Relaxed point defects in ZnSnIn2O6 (Ibca)

Each is one defect in a periodic cell, named by the atoms that it adds and removes. Nearby atoms may have rearranged, and its site needn't be the most stable one. Unless it was free, the lattice is the bulk crystal's, which may come from another functional.

O in place of one Sn atom (In16O49Sn7Zn8, charge -4), loosely relaxed in r2SCAN+rVV10:
80
Lattice="-9.8698 0 0 0 -9.9365 0 0 0 10.0018" pbc="T T T"
In -7.364 -5.301 0.048
In -2.439 -4.627 0.019
In -2.525 -9.581 0.08
In -7.301 -0.242 0.105
In -9.831 -2.446 0.391
In -4.986 -7.548 0.483
O -6.887 -8.318 0.86
O -6.411 -2.079 1.037
O -5.392 -0.879 1.135
O -0.958 -8.442 1.203
O -8.928 -6.357 1.168
O -3.356 -6.091 1.18
O -8.346 -3.787 1.21
O -3.865 -3.45 1.194
O -1.536 -1.17 1.181
O -3.707 -8.766 1.555
O -6.034 -5.936 1.603
O -1.148 -3.866 1.608
O -8.74 -0.994 1.605
Sn -0.359 -9.901 2.511
Zn -2.537 -7.5 2.511
Sn -9.534 -4.961 2.505
Sn -4.527 -4.942 2.509
Zn -2.533 -2.397 2.501
Zn -7.322 -7.495 2.566
Zn -7.506 -2.435 2.634
O -8.759 -8.865 3.428
O -1.14 -6.016 3.435
O -6.025 -3.966 3.46
O -3.663 -1.13 3.496
O -1.549 -8.721 3.848
O -3.865 -6.447 3.812
O -8.315 -6.126 3.812
O -3.343 -3.811 3.836
O -8.883 -3.529 3.839
O -0.905 -1.439 3.828
O -6.137 -8.273 3.909
O -6.775 -1.476 4.133
In -9.844 -7.443 4.636
In -4.952 -2.369 4.552
In -7.338 -9.623 4.933
In -2.46 -5.291 5.015
In -7.352 -4.628 4.994
In -2.486 -0.329 4.968
In -4.947 -7.465 5.335
In -9.812 -2.442 5.392
O -3.345 -8.738 6.181
O -8.83 -8.449 6.181
O -1.013 -6.438 6.216
O -6.503 -6.139 6.218
O -1.526 -3.776 6.196
O -5.905 -3.491 6.203
O -3.91 -1.494 6.255
O -8.322 -1.145 6.268
O -6.046 -8.889 6.625
O -3.792 -6.028 6.59
O -8.703 -3.906 6.596
O -1.142 -1.043 6.591
Sn -9.502 -9.93 7.518
Sn -4.539 -9.927 7.513
Zn -7.347 -7.481 7.52
Zn -2.482 -7.453 7.542
Sn -5.293 -4.969 7.513
Sn -0.329 -4.965 7.516
Zn -2.463 -2.473 7.487
Zn -7.344 -2.433 7.516
O -1.146 -8.881 8.444
O -8.699 -6.019 8.418
O -3.762 -3.915 8.415
O -6.042 -1.053 8.414
O -8.32 -8.778 8.741
O -3.918 -8.426 8.78
O -5.912 -6.435 8.827
O -1.528 -6.143 8.828
O -6.489 -3.803 8.794
O -0.992 -3.481 8.816
O -3.298 -1.168 8.808
O -8.804 -1.461 8.852
In -9.805 -7.482 9.644
In -4.879 -2.455 9.627

O in place of one Sn atom (In16O49Sn7Zn8, charge +1, atomic moments summing to 2.7 μB), loosely relaxed in r2SCAN+rVV10:
80
Lattice="-9.8698 0 0 0 -9.9365 0 0 0 10.0018" pbc="T T T"
In -7.379 -0.334 0.118
In -9.849 -2.504 0.342
In -4.987 -7.47 0.384
O -6.67 -8.535 1.067
O -1.129 -8.463 1.188
O -8.838 -6.472 1.225
O -3.377 -6.254 1.192
O -8.298 -3.793 1.205
O -3.862 -3.527 1.197
O -6.174 -1.712 1.155
O -1.598 -1.228 1.173
O -6.054 -5.973 1.559
O -1.12 -3.962 1.555
O -8.816 -1.056 1.599
O -3.794 -9.079 1.764
Zn -7.391 -7.454 2.52
Zn -2.368 -7.347 2.544
Sn -9.487 -4.973 2.503
Sn -4.571 -4.973 2.506
Zn -2.371 -2.599 2.463
Zn -7.391 -2.487 2.484
O -4.593 -0.008 2.502
Sn -0.431 -0.005 2.501
O -3.791 -0.874 3.244
O -8.816 -8.887 3.404
O -6.054 -3.973 3.447
O -1.12 -5.984 3.454
O -1.596 -8.72 3.835
O -6.176 -8.235 3.847
O -3.861 -6.424 3.809
O -8.298 -6.15 3.801
O -3.375 -3.694 3.818
O -8.836 -3.472 3.779
O -1.124 -1.482 3.818
O -6.67 -1.414 3.943
In -4.986 -2.479 4.624
In -9.845 -7.441 4.664
In -7.382 -9.615 4.884
In -2.477 -5.249 5.024
In -7.392 -4.643 5.008
In -2.377 -0.243 5.114
In -4.96 -7.422 5.342
In -9.849 -2.473 5.353
O -3.887 -1.421 6.079
O -8.797 -8.457 6.196
O -1.031 -6.441 6.208
O -6.514 -6.145 6.201
O -1.555 -3.766 6.185
O -5.955 -3.473 6.223
O -8.262 -1.181 6.165
O -3.368 -8.713 6.258
O -6.049 -8.909 6.536
O -3.809 -6.014 6.577
O -8.739 -3.92 6.565
O -1.076 -1.056 6.613
Zn -7.389 -7.461 7.497
Zn -2.457 -7.43 7.51
Sn -5.314 -4.973 7.503
Sn -0.346 -4.975 7.507
Zn -7.39 -2.483 7.506
Zn -2.457 -2.527 7.497
Sn -9.415 -0.006 7.505
Sn -4.582 -0.007 7.503
O -1.074 -8.895 8.399
O -8.736 -6.028 8.443
O -3.809 -3.935 8.433
O -6.049 -1.039 8.465
O -3.366 -1.238 8.749
O -8.253 -8.766 8.838
O -5.953 -6.471 8.786
O -1.556 -6.187 8.823
O -6.515 -3.803 8.804
O -1.032 -3.509 8.802
O -8.795 -1.49 8.812
O -3.891 -8.53 8.929
In -9.846 -7.476 9.655
In -4.96 -2.525 9.664
In -2.379 -9.705 9.895
In -7.395 -5.301 9.999
In -2.475 -4.703 9.985

O in place of one Sn atom (In16O49Sn7Zn8, charge -1, atomic moments summing to 0.9 μB), loosely relaxed in r2SCAN+rVV10:
80
Lattice="-9.8698 0 0 0 -9.9365 0 0 0 10.0018" pbc="T T T"
In -7.41 -5.315 0.008
In -7.329 -0.318 0.095
In -5.009 -7.495 0.384
In -9.82 -2.514 0.354
O -6.629 -8.562 1
O -6.148 -1.725 1.095
O -1.123 -8.474 1.192
O -8.884 -6.461 1.2
O -3.38 -6.271 1.182
O -8.315 -3.81 1.199
O -3.857 -3.545 1.196
O -1.584 -1.233 1.166
O -6.053 -5.957 1.549
O -1.132 -3.96 1.56
O -8.8 -1.049 1.596
O -3.762 -9.067 1.776
Zn -2.387 -2.587 2.449
Zn -7.355 -7.533 2.506
Sn -9.481 -4.973 2.502
Sn -4.578 -4.974 2.505
Zn -7.347 -2.411 2.5
O -4.57 -0.001 2.508
Sn -0.405 -0.006 2.503
Zn -2.388 -7.363 2.557
O -3.76 -0.875 3.234
O -8.8 -8.898 3.41
O -1.131 -5.988 3.446
O -6.054 -3.988 3.455
O -1.583 -8.716 3.839
O -3.856 -6.405 3.81
O -8.317 -6.137 3.809
O -3.379 -3.676 3.826
O -8.882 -3.487 3.807
O -1.121 -1.475 3.812
O -6.145 -8.225 3.904
O -6.621 -1.381 4.003
In -5.007 -2.455 4.624
In -9.821 -7.436 4.654
In -7.33 -9.629 4.91
In -2.476 -5.24 5.014
In -7.407 -4.631 4.998
In -2.397 -0.248 5.093
In -4.974 -7.418 5.36
In -9.841 -2.458 5.36
O -3.877 -1.428 6.093
O -3.368 -8.712 6.247
O -8.808 -8.455 6.188
O -1.032 -6.434 6.201
O -6.533 -6.128 6.209
O -1.558 -3.762 6.19
O -5.947 -3.483 6.224
O -8.307 -1.169 6.197
O -6.049 -8.872 6.619
O -3.809 -6.009 6.575
O -8.74 -3.914 6.583
O -1.109 -1.051 6.611
Zn -7.39 -7.479 7.505
Zn -2.461 -7.438 7.505
Sn -5.325 -4.974 7.502
Sn -0.349 -4.974 7.508
Zn -7.391 -2.471 7.502
Zn -2.461 -2.51 7.498
Sn -9.435 -0.007 7.504
Sn -4.585 -0.006 7.504
O -1.109 -8.897 8.396
O -8.739 -6.034 8.425
O -3.81 -3.939 8.433
O -6.048 -1.074 8.386
O -8.307 -8.78 8.811
O -5.948 -6.465 8.783
O -1.559 -6.188 8.817
O -6.534 -3.821 8.795
O -1.033 -3.513 8.809
O -8.808 -1.496 8.819
O -3.367 -1.236 8.76
O -3.88 -8.521 8.916
In -9.842 -7.489 9.648
In -4.974 -2.529 9.645
In -2.399 -9.7 9.913
In -2.474 -4.709 9.993

O in place of one Sn atom (In16O49Sn7Zn8, charge -3, atomic moments summing to 0.9 μB), loosely relaxed in r2SCAN+rVV10:
80
Lattice="-9.8698 0 0 0 -9.9365 0 0 0 10.0018" pbc="T T T"
In -7.364 -5.294 0.039
In -2.447 -4.633 0.004
In -7.429 -0.232 0.047
In -2.501 -9.584 0.053
In -9.848 -2.476 0.376
In -4.956 -7.542 0.455
O -6.762 -8.467 0.906
O -0.919 -8.467 1.184
O -8.879 -6.378 1.167
O -3.356 -6.082 1.182
O -8.29 -3.754 1.216
O -3.892 -3.449 1.185
O -6.158 -1.746 1.197
O -1.536 -1.183 1.171
O -3.656 -8.743 1.536
O -6.038 -5.97 1.59
O -1.131 -3.895 1.586
O -8.734 -1.042 1.595
O -5.095 -0.836 1.583
Sn -0.363 -9.924 2.505
Zn -7.323 -7.521 2.536
Zn -2.512 -7.478 2.503
Sn -9.515 -4.972 2.499
Sn -4.538 -4.96 2.509
Zn -2.507 -2.428 2.502
Zn -7.519 -2.431 2.639
O -8.761 -8.89 3.407
O -1.138 -6.028 3.413
O -6.047 -3.967 3.441
O -3.692 -1.17 3.47
O -1.555 -8.739 3.829
O -3.874 -6.462 3.805
O -8.318 -6.133 3.806
O -3.353 -3.821 3.821
O -8.897 -3.531 3.838
O -0.947 -1.462 3.81
O -6.167 -8.258 3.922
O -6.758 -1.47 4.119
In -9.845 -7.456 4.616
In -4.966 -2.402 4.573
In -7.346 -9.628 4.928
In -2.463 -5.3 5.002
In -7.371 -4.638 4.997
In -2.511 -0.324 4.952
In -4.961 -7.464 5.339
In -9.834 -2.445 5.388
O -3.366 -8.743 6.163
O -8.841 -8.448 6.166
O -1.016 -6.44 6.196
O -6.516 -6.138 6.22
O -1.546 -3.777 6.185
O -5.933 -3.488 6.22
O -3.931 -1.481 6.248
O -8.327 -1.15 6.272
O -6.068 -8.902 6.641
O -3.805 -6.026 6.576
O -8.718 -3.901 6.591
O -1.161 -1.039 6.574
Sn -9.53 -9.91 7.483
Sn -4.552 -9.917 7.52
Zn -7.371 -7.467 7.5
Zn -2.484 -7.457 7.503
Sn -5.304 -4.975 7.507
Sn -0.347 -4.961 7.498
Zn -2.471 -2.47 7.475
Zn -7.372 -2.447 7.513
O -1.163 -8.877 8.422
O -8.714 -5.993 8.421
O -3.773 -3.926 8.402
O -6.037 -1.017 8.524
O -8.355 -8.74 8.734
O -3.909 -8.426 8.764
O -5.927 -6.424 8.828
O -1.551 -6.144 8.805
O -6.493 -3.764 8.826
O -1.012 -3.477 8.801
O -8.833 -1.448 8.841
O -3.33 -1.185 8.823
In -9.84 -7.446 9.625
In -4.882 -2.485 9.606

O in place of one In atom (In15O49Sn8Zn8, charge +1, atomic moments summing to 1.8 μB), loosely relaxed in r2SCAN+rVV10:
80
Lattice="-9.8698 0 0 0 -9.9365 0 0 0 10.0018" pbc="T T T"
In -5.026 -7.412 0.343
In -0.093 -2.43 0.262
O -8.085 -3.744 0.902
O -6.519 -8.79 1.189
O -1.003 -8.456 1.182
O -3.384 -6.157 1.186
O -5.962 -1.5 1.247
O -1.592 -1.178 1.168
O -8.851 -6.495 1.279
O -3.825 -3.485 1.254
O -0.985 -3.932 1.502
O -3.815 -8.865 1.571
O -8.75 -1.164 1.564
O -6.01 -6.12 1.73
Zn -7.411 -7.415 2.439
Sn -5.283 -9.913 2.523
Zn -2.477 -7.468 2.493
Sn -9.506 -5.076 2.497
Sn -4.554 -4.992 2.544
Zn -2.473 -2.475 2.515
Sn -0.355 -0.018 2.475
Zn -7.351 -2.43 2.57
O -8.724 -8.907 3.387
O -1.154 -6.037 3.419
O -3.797 -1.052 3.441
O -6.053 -3.906 3.472
O -8.786 -3.511 3.643
O -1.554 -8.779 3.799
O -5.971 -8.45 3.809
O -3.859 -6.48 3.822
O -3.37 -3.783 3.844
O -1.035 -1.517 3.764
O -8.314 -6.193 3.866
O -6.468 -1.181 3.868
In -0.014 -7.488 4.637
In -4.932 -2.496 4.697
In -7.391 -9.584 5.002
In -2.464 -5.309 5.001
In -7.398 -4.678 5.002
In -2.461 -0.33 4.999
In -9.863 -2.495 5.3
In -4.911 -7.487 5.363
O -6.472 -6.187 6.131
O -8.326 -1.174 6.129
O -3.36 -8.774 6.207
O -8.815 -8.443 6.19
O -1.072 -6.488 6.179
O -1.554 -3.788 6.156
O -3.888 -1.513 6.23
O -6.007 -3.507 6.352
O -8.744 -3.897 6.522
O -6.062 -8.911 6.609
O -3.769 -6.034 6.582
O -1.124 -1.053 6.556
Zn -7.445 -2.427 7.425
Sn -9.511 -9.91 7.477
Zn -2.452 -7.466 7.505
Sn -5.289 -5.077 7.499
Sn -0.37 -4.994 7.46
Zn -2.45 -2.474 7.482
Sn -4.57 -0.018 7.521
Zn -7.395 -7.403 7.561
O -8.788 -6.106 8.264
O -1.112 -8.86 8.419
O -6.046 -1.161 8.436
O -3.949 -3.926 8.497
O -5.948 -6.495 8.724
O -1.107 -3.49 8.748
O -8.837 -1.505 8.749
O -8.28 -8.795 8.812
O -3.913 -8.449 8.811
O -1.574 -6.16 8.805
O -3.333 -1.175 8.829
O -6.717 -3.743 9.084
In -9.767 -7.398 9.644
In -4.836 -2.427 9.735
In -2.456 -9.55 9.997
In -2.469 -4.686 9.999
O -7.406 -4.556 9.989
In -7.401 -0.361 10

O in place of one In atom (In15O49Sn8Zn8, charge -1), loosely relaxed in r2SCAN+rVV10:
80
Lattice="-9.8698 0 0 0 -9.9365 0 0 0 10.0018" pbc="T T T"
In -2.462 -9.568 -0.001
In -7.398 -0.35 -0.001
In -0.033 -2.471 0.291
In -5.022 -7.383 0.371
O -8.119 -3.684 0.952
O -6.51 -8.794 1.187
O -1.004 -8.462 1.175
O -3.341 -6.153 1.183
O -3.845 -3.487 1.244
O -5.948 -1.488 1.238
O -1.57 -1.187 1.164
O -8.862 -6.49 1.262
O -1.026 -3.922 1.536
O -3.805 -8.87 1.582
O -8.737 -1.121 1.571
O -5.983 -6.146 1.796
Zn -7.411 -7.396 2.43
Sn -5.286 -9.914 2.517
Zn -2.457 -7.459 2.486
Sn -9.472 -5.052 2.467
Sn -4.556 -5.008 2.537
Zn -7.333 -2.473 2.522
Zn -2.464 -2.485 2.506
Sn -0.352 -0.007 2.473
O -8.729 -8.909 3.398
O -1.132 -6.018 3.41
O -3.798 -1.058 3.44
O -6.043 -3.903 3.482
O -8.793 -3.493 3.662
O -1.558 -8.777 3.799
O -5.954 -8.476 3.828
O -3.834 -6.492 3.831
O -3.365 -3.787 3.84
O -1.033 -1.507 3.775
O -8.323 -6.172 3.871
O -6.476 -1.194 3.854
In -0.007 -7.473 4.628
In -4.932 -2.5 4.69
In -7.396 -9.602 4.999
In -2.462 -5.309 4.999
In -7.395 -4.668 4.998
In -2.462 -0.327 5
In -9.86 -2.502 5.31
In -4.915 -7.476 5.369
O -6.469 -6.176 6.122
O -8.316 -1.197 6.146
O -3.365 -8.779 6.202
O -8.841 -8.48 6.168
O -1.09 -6.493 6.165
O -1.561 -3.788 6.16
O -3.888 -1.509 6.226
O -5.997 -3.497 6.333
O -8.749 -3.908 6.514
O -6.063 -8.914 6.6
O -3.791 -6.02 6.587
O -1.126 -1.061 6.56
Sn -9.508 -9.916 7.482
Zn -2.467 -7.459 7.512
Sn -5.323 -5.057 7.528
Sn -0.368 -5.009 7.462
Zn -7.459 -2.475 7.478
Zn -2.46 -2.484 7.496
Sn -4.571 -0.01 7.528
Zn -7.382 -7.405 7.564
O -8.815 -6.162 8.19
O -1.12 -8.871 8.417
O -6.056 -1.124 8.432
O -3.907 -3.926 8.468
O -5.932 -6.498 8.729
O -8.284 -8.797 8.811
O -3.92 -8.463 8.825
O -1.583 -6.153 8.814
O -1.08 -3.488 8.756
O -8.848 -1.489 8.762
O -3.355 -1.19 8.839
O -6.693 -3.686 9.04
In -9.774 -7.385 9.627
In -4.896 -2.477 9.712
In -2.462 -4.665 10
O -7.456 -4.536 9.959

O in place of one In atom (In15O49Sn8Zn8, charge -3), loosely relaxed in r2SCAN+rVV10:
80
Lattice="-9.8698 0 0 0 -9.9365 0 0 0 10.0018" pbc="T T T"
In -2.463 -9.633 0.005
In -7.364 -5.295 0.033
In -7.422 -0.32 0.026
In -4.928 -7.468 0.366
In -9.849 -2.481 0.374
O -1.034 -8.441 1.13
O -8.835 -6.468 1.147
O -3.332 -6.182 1.142
O -6.507 -8.747 1.19
O -8.28 -3.788 1.189
O -3.868 -3.495 1.201
O -5.98 -1.498 1.204
O -1.561 -1.192 1.176
O -3.852 -8.947 1.514
O -5.997 -5.993 1.533
O -1.088 -3.902 1.53
O -8.755 -1.079 1.566
Sn -0.381 -9.888 2.525
Zn -7.532 -7.523 2.508
Zn -2.332 -7.4 2.509
Sn -9.479 -5.037 2.535
Sn -4.536 -4.981 2.512
Zn -7.429 -2.481 2.535
Zn -2.417 -2.516 2.516
Sn -5.314 -0.008 2.523
O -8.672 -8.974 3.3
O -1.235 -5.908 3.253
O -6.036 -3.9 3.409
O -3.824 -1.102 3.406
O -1.755 -8.887 3.615
O -8.108 -6.052 3.636
O -5.96 -8.463 3.803
O -3.927 -6.476 3.778
O -3.344 -3.813 3.839
O -8.834 -3.47 3.808
O -1.034 -1.536 3.797
O -6.511 -1.175 3.843
In -4.931 -2.503 4.627
In -2.354 -5.402 4.942
In -7.526 -9.529 4.962
In -7.427 -4.69 4.99
In -2.446 -0.302 4.973
In -4.943 -7.458 5.355
In 0 -2.493 5.36
O -1.35 -7.055 5.894
O -0.164 -6.147 5.954
O -8.297 -1.209 6.144
O -3.42 -8.794 6.163
O -6.501 -6.162 6.201
O -1.572 -3.829 6.188
O -5.957 -3.503 6.198
O -3.889 -1.513 6.196
O -8.799 -8.491 6.283
O -6.07 -8.904 6.571
O -3.809 -6.013 6.566
O -8.673 -3.836 6.616
O -1.14 -1.074 6.582
Zn -7.508 -7.452 7.426
Sn -9.489 -9.927 7.471
Zn -2.478 -7.511 7.496
Sn -5.293 -4.985 7.499
Sn -0.278 -4.9 7.53
Zn -7.369 -2.457 7.475
Zn -2.483 -2.506 7.469
Sn -4.582 -0.012 7.477
O -1.134 -8.926 8.43
O -3.789 -3.929 8.434
O -6.066 -1.053 8.434
O -8.685 -5.969 8.474
O -1.535 -6.142 8.715
O -3.889 -8.459 8.776
O -5.943 -6.457 8.799
O -6.474 -3.776 8.824
O -1.028 -3.451 8.794
O -8.825 -1.482 8.785
O -3.381 -1.198 8.81
O -8.3 -8.742 8.882
In -9.86 -7.452 9.602
In -4.924 -2.492 9.656
In -2.427 -4.663 9.999

O in place of one In atom (In15O49Sn8Zn8, charge -2, atomic moments summing to 0.9 μB), loosely relaxed in r2SCAN+rVV10:
80
Lattice="-9.8698 0 0 0 -9.9365 0 0 0 10.0018" pbc="T T T"
In -2.475 -9.636 0.022
In -7.361 -5.291 0.027
In -7.418 -0.329 0.027
In -4.941 -7.471 0.372
In -9.849 -2.47 0.396
O -1.042 -8.436 1.141
O -8.849 -6.456 1.146
O -3.34 -6.175 1.133
O -6.51 -8.747 1.185
O -8.287 -3.79 1.185
O -3.874 -3.487 1.181
O -5.973 -1.492 1.197
O -1.564 -1.185 1.189
O -3.844 -8.923 1.536
O -6.016 -5.998 1.529
O -1.095 -3.909 1.535
O -8.76 -1.07 1.57
Sn -5.323 -9.935 2.52
Sn -0.382 -9.879 2.537
Zn -7.535 -7.52 2.51
Zn -2.341 -7.405 2.509
Sn -9.491 -5.032 2.541
Sn -4.56 -4.959 2.478
Zn -7.431 -2.475 2.519
Zn -2.434 -2.487 2.501
O -8.663 -8.975 3.303
O -1.25 -5.901 3.296
O -6.04 -3.883 3.389
O -3.832 -1.079 3.409
O -8.129 -6.058 3.649
O -1.741 -8.872 3.652
O -5.959 -8.449 3.799
O -3.942 -6.44 3.769
O -3.373 -3.763 3.81
O -8.826 -3.469 3.805
O -1.036 -1.537 3.801
O -6.527 -1.166 3.833
In -4.957 -2.466 4.618
In -2.442 -5.315 4.887
In -7.525 -9.519 4.964
In -7.387 -4.687 4.963
In -2.453 -0.317 4.975
In -4.924 -7.478 5.345
In -9.846 -2.492 5.351
O -1.316 -7.08 5.901
O -0.241 -6.232 5.93
O -3.39 -8.79 6.191
O -6.463 -6.165 6.183
O -1.518 -3.913 6.201
O -5.942 -3.512 6.184
O -3.879 -1.524 6.2
O -8.297 -1.206 6.152
O -8.792 -8.476 6.304
O -3.747 -6.03 6.547
O -6.056 -8.905 6.568
O -8.669 -3.872 6.602
O -1.132 -1.105 6.588
Zn -7.446 -7.476 7.446
Sn -5.272 -4.993 7.486
Zn -7.364 -2.465 7.474
Zn -2.469 -2.501 7.474
Sn -9.487 -0.002 7.485
Sn -4.581 -0.025 7.478
Zn -2.539 -7.519 7.577
Sn -0.249 -4.866 7.591
O -1.144 -8.922 8.424
O -3.775 -3.936 8.41
O -6.069 -1.061 8.422
O -8.678 -5.986 8.456
O -1.518 -6.134 8.683
O -3.91 -8.476 8.794
O -5.936 -6.466 8.781
O -6.466 -3.79 8.808
O -1.035 -3.435 8.813
O -8.825 -1.495 8.787
O -3.38 -1.203 8.815
O -8.302 -8.749 8.889
In -9.854 -7.471 9.61
In -4.932 -2.493 9.642
In -2.437 -4.663 9.998

Zn in place of one O atom (In16O47Sn8Zn9, charge +2), relaxed in r2SCAN+rVV10:
80
Lattice="-9.8698 0 0 0 -9.9365 0 0 0 10.0018" pbc="T T T"
In -2.475 -9.605 0.011
In -7.39 -5.259 0.02
In -4.911 -7.425 0.393
In -0.024 -2.451 0.353
O -6.503 -8.787 1.144
O -0.984 -8.45 1.235
O -3.331 -6.137 1.225
O -8.325 -3.758 1.182
O -3.868 -3.449 1.211
O -5.971 -1.492 1.218
O -1.603 -1.19 1.192
O -8.851 -6.447 1.253
O -3.816 -8.869 1.605
O -6.027 -5.987 1.648
O -1.161 -3.897 1.588
O -8.753 -0.994 1.592
Zn -8.102 -8.105 1.894
Zn -2.482 -7.47 2.528
Sn -9.54 -4.881 2.476
Sn -4.476 -4.904 2.521
Zn -7.373 -2.48 2.503
Zn -2.503 -2.468 2.516
Sn -0.464 -0.073 2.536
Sn -5.3 -0.001 2.519
Zn -6.841 -6.598 3.355
O -6.04 -3.906 3.422
O -3.815 -1.048 3.443
O -8.814 -8.911 3.478
O -0.97 -6.034 3.507
O -1.61 -8.772 3.839
O -5.986 -8.374 3.823
O -3.873 -6.445 3.833
O -8.821 -3.531 3.828
O -1.065 -1.535 3.829
O -6.506 -1.144 3.825
O -3.338 -3.768 3.862
In -0.082 -7.537 4.745
In -4.951 -2.481 4.675
In -2.49 -0.358 5.043
In -7.372 -9.613 5.064
In -2.452 -5.279 5.052
In -7.427 -4.68 5.061
In -9.864 -2.49 5.396
In -4.864 -7.47 5.456
O -3.339 -8.766 6.229
O -8.81 -8.453 6.244
O -1.548 -3.782 6.21
O -5.994 -3.508 6.211
O -3.908 -1.505 6.233
O -8.306 -1.188 6.194
O -1.048 -6.466 6.258
O -6.489 -6.19 6.252
O -6.042 -8.893 6.616
O -3.791 -6.008 6.624
O -8.732 -3.925 6.606
O -1.131 -1.054 6.595
Zn -2.486 -7.446 7.547
Sn -5.3 -4.961 7.537
Sn -0.366 -4.952 7.532
Zn -7.39 -2.496 7.496
Zn -2.468 -2.484 7.511
Sn -9.511 -0.015 7.524
Sn -4.547 -0.012 7.535
Zn -7.376 -7.47 7.576
O -1.144 -8.898 8.433
O -3.803 -3.907 8.433
O -6.051 -1.079 8.408
O -8.748 -6.003 8.483
O -3.903 -8.439 8.833
O -1.587 -6.14 8.834
O -6.495 -3.769 8.845
O -1.045 -3.468 8.816
O -8.832 -1.507 8.794
O -3.361 -1.182 8.842
O -8.316 -8.751 8.881
O -5.977 -6.441 8.867
In -0.063 -7.435 9.588
In -4.919 -2.482 9.649
In -7.374 -0.407 9.945
In -2.477 -4.628 9.992

Zn in place of one O atom (In16O47Sn8Zn9, charge +4), loosely relaxed in r2SCAN+rVV10:
80
Lattice="-9.8698 0 0 0 -9.9365 0 0 0 10.0018" pbc="T T T"
In -2.446 -4.654 0.027
In -4.874 -7.4 0.353
In -9.844 -2.509 0.376
O -0.843 -8.522 1.23
O -8.879 -6.453 1.165
O -8.313 -3.812 1.196
O -3.849 -3.438 1.206
O -5.967 -1.521 1.155
O -1.553 -1.232 1.186
O -3.31 -6.165 1.323
O -6.021 -5.843 1.414
O -3.738 -8.904 1.545
O -6.447 -8.669 1.526
O -1.126 -3.946 1.625
O -8.69 -1.037 1.636
Zn -8.319 -8.136 1.867
Zn -2.284 -7.505 2.396
Sn -5.11 -0.179 2.372
Sn -9.496 -4.964 2.521
Sn -4.557 -4.88 2.461
Zn -2.414 -2.579 2.523
Zn -7.402 -2.498 2.498
Sn -0.437 -0.162 2.564
Zn -6.595 -6.779 3.033
O -6.078 -3.827 3.409
O -3.703 -1.165 3.408
O -8.768 -8.994 3.527
O -1.114 -6.085 3.464
O -4.76 -6.734 3.623
O -1.569 -8.796 3.809
O -8.239 -6.215 3.823
O -8.81 -3.514 3.829
O -6.337 -0.942 3.822
O -3.386 -3.953 3.86
O -1.061 -1.594 3.852
In -0.006 -7.511 4.722
In -4.896 -2.496 4.684
In -7.464 -9.715 5.097
In -2.338 -5.254 5.066
In -7.394 -4.604 5.069
In -2.434 -0.351 5.055
In -9.851 -2.515 5.416
In -4.86 -7.413 5.563
O -3.322 -8.741 6.209
O -0.992 -6.461 6.243
O -6.492 -6.151 6.205
O -1.533 -3.763 6.235
O -5.948 -3.47 6.214
O -3.863 -1.491 6.211
O -8.294 -1.252 6.233
O -8.8 -8.486 6.275
O -6.019 -8.926 6.425
O -3.733 -5.955 6.526
O -8.719 -3.931 6.621
O -1.1 -1.056 6.61
Zn -2.437 -7.455 7.514
Zn -7.403 -7.441 7.518
Sn -5.272 -4.95 7.509
Sn -0.354 -4.945 7.541
Zn -7.385 -2.504 7.529
Zn -2.428 -2.485 7.542
Sn -4.527 -0.017 7.504
Sn -9.488 -0.043 7.56
O -1.116 -8.896 8.423
O -8.735 -6.035 8.412
O -3.769 -3.953 8.438
O -6.04 -1.011 8.416
O -3.881 -8.456 8.811
O -5.951 -6.48 8.767
O -1.597 -6.155 8.823
O -6.474 -3.764 8.806
O -1.02 -3.491 8.842
O -8.801 -1.499 8.841
O -3.349 -1.201 8.818
O -8.249 -8.739 8.926
In -0.048 -7.428 9.539
In -4.894 -2.51 9.591
In -7.427 -5.252 9.923
In -2.401 -9.663 9.966
In -7.361 -0.372 9.989

Zn in place of one O atom (In16O47Sn8Zn9, charge -2), loosely relaxed in r2SCAN+rVV10:
80
Lattice="-9.8698 0 0 0 -9.9365 0 0 0 10.0018" pbc="T T T"
In -2.505 -9.611 0.018
In -7.401 -5.284 0.006
In -0.012 -2.51 0.326
In -4.927 -7.404 0.354
O -6.48 -8.764 1.121
O -8.279 -3.741 1.125
O -1.599 -1.218 1.147
O -1.053 -8.459 1.224
O -3.355 -6.135 1.181
O -3.862 -3.464 1.19
O -5.941 -1.436 1.192
O -8.834 -6.461 1.257
O -8.769 -1.049 1.474
O -3.804 -8.831 1.595
O -6.069 -6.007 1.564
O -1.098 -3.921 1.581
Zn -7.699 -7.748 2.236
Zn -7.388 -2.346 2.42
Sn -5.293 -9.877 2.51
Zn -2.427 -7.417 2.497
Sn -4.575 -4.95 2.49
Zn -2.472 -2.51 2.49
Sn -0.43 -0.079 2.475
Sn -9.42 -4.849 2.58
O -5.986 -3.687 3.255
O -8.74 -9.128 3.354
O -1.089 -5.977 3.432
O -3.788 -0.994 3.406
O -8.841 -3.08 3.714
O -1.565 -8.746 3.824
O -6.072 -8.321 3.804
O -3.873 -6.464 3.785
O -3.362 -3.783 3.824
O -1.151 -1.5 3.803
O -6.452 -1.09 3.835
Zn -7.504 -6.74 4.441
In -4.888 -2.431 4.612
In -0.014 -7.505 4.656
In -7.417 -4.309 4.825
In -7.451 -9.639 5.044
In -2.458 -5.296 4.99
In -2.479 -0.299 5.01
In -4.849 -7.487 5.377
In -0.062 -2.44 5.382
O -6.53 -6.221 6.144
O -3.346 -8.754 6.219
O -1.093 -6.486 6.234
O -1.579 -3.785 6.175
O -5.969 -3.458 6.161
O -3.895 -1.483 6.209
O -8.326 -1.223 6.196
O -8.886 -8.552 6.313
O -8.759 -3.907 6.546
O -6.058 -8.9 6.57
O -3.821 -6.009 6.573
O -1.179 -1.056 6.61
Zn -2.466 -7.451 7.529
Sn -5.329 -4.96 7.467
Sn -0.364 -4.986 7.48
Zn -7.42 -2.5 7.489
Zn -2.499 -2.502 7.503
Sn -4.575 -0.013 7.517
Zn -7.416 -7.504 7.55
Sn -9.551 -0.045 7.564
O -8.751 -6.027 8.446
O -3.817 -3.919 8.408
O -6.079 -1.079 8.4
O -1.165 -8.9 8.467
O -3.92 -8.442 8.803
O -6 -6.462 8.764
O -1.572 -6.159 8.833
O -6.511 -3.782 8.795
O -1.049 -3.491 8.769
O -8.829 -1.535 8.773
O -3.388 -1.191 8.834
O -8.334 -8.755 8.9
In -4.94 -2.5 9.644
In -0.032 -7.447 9.664
In -2.457 -4.636 10
In -7.391 -0.359 9.96
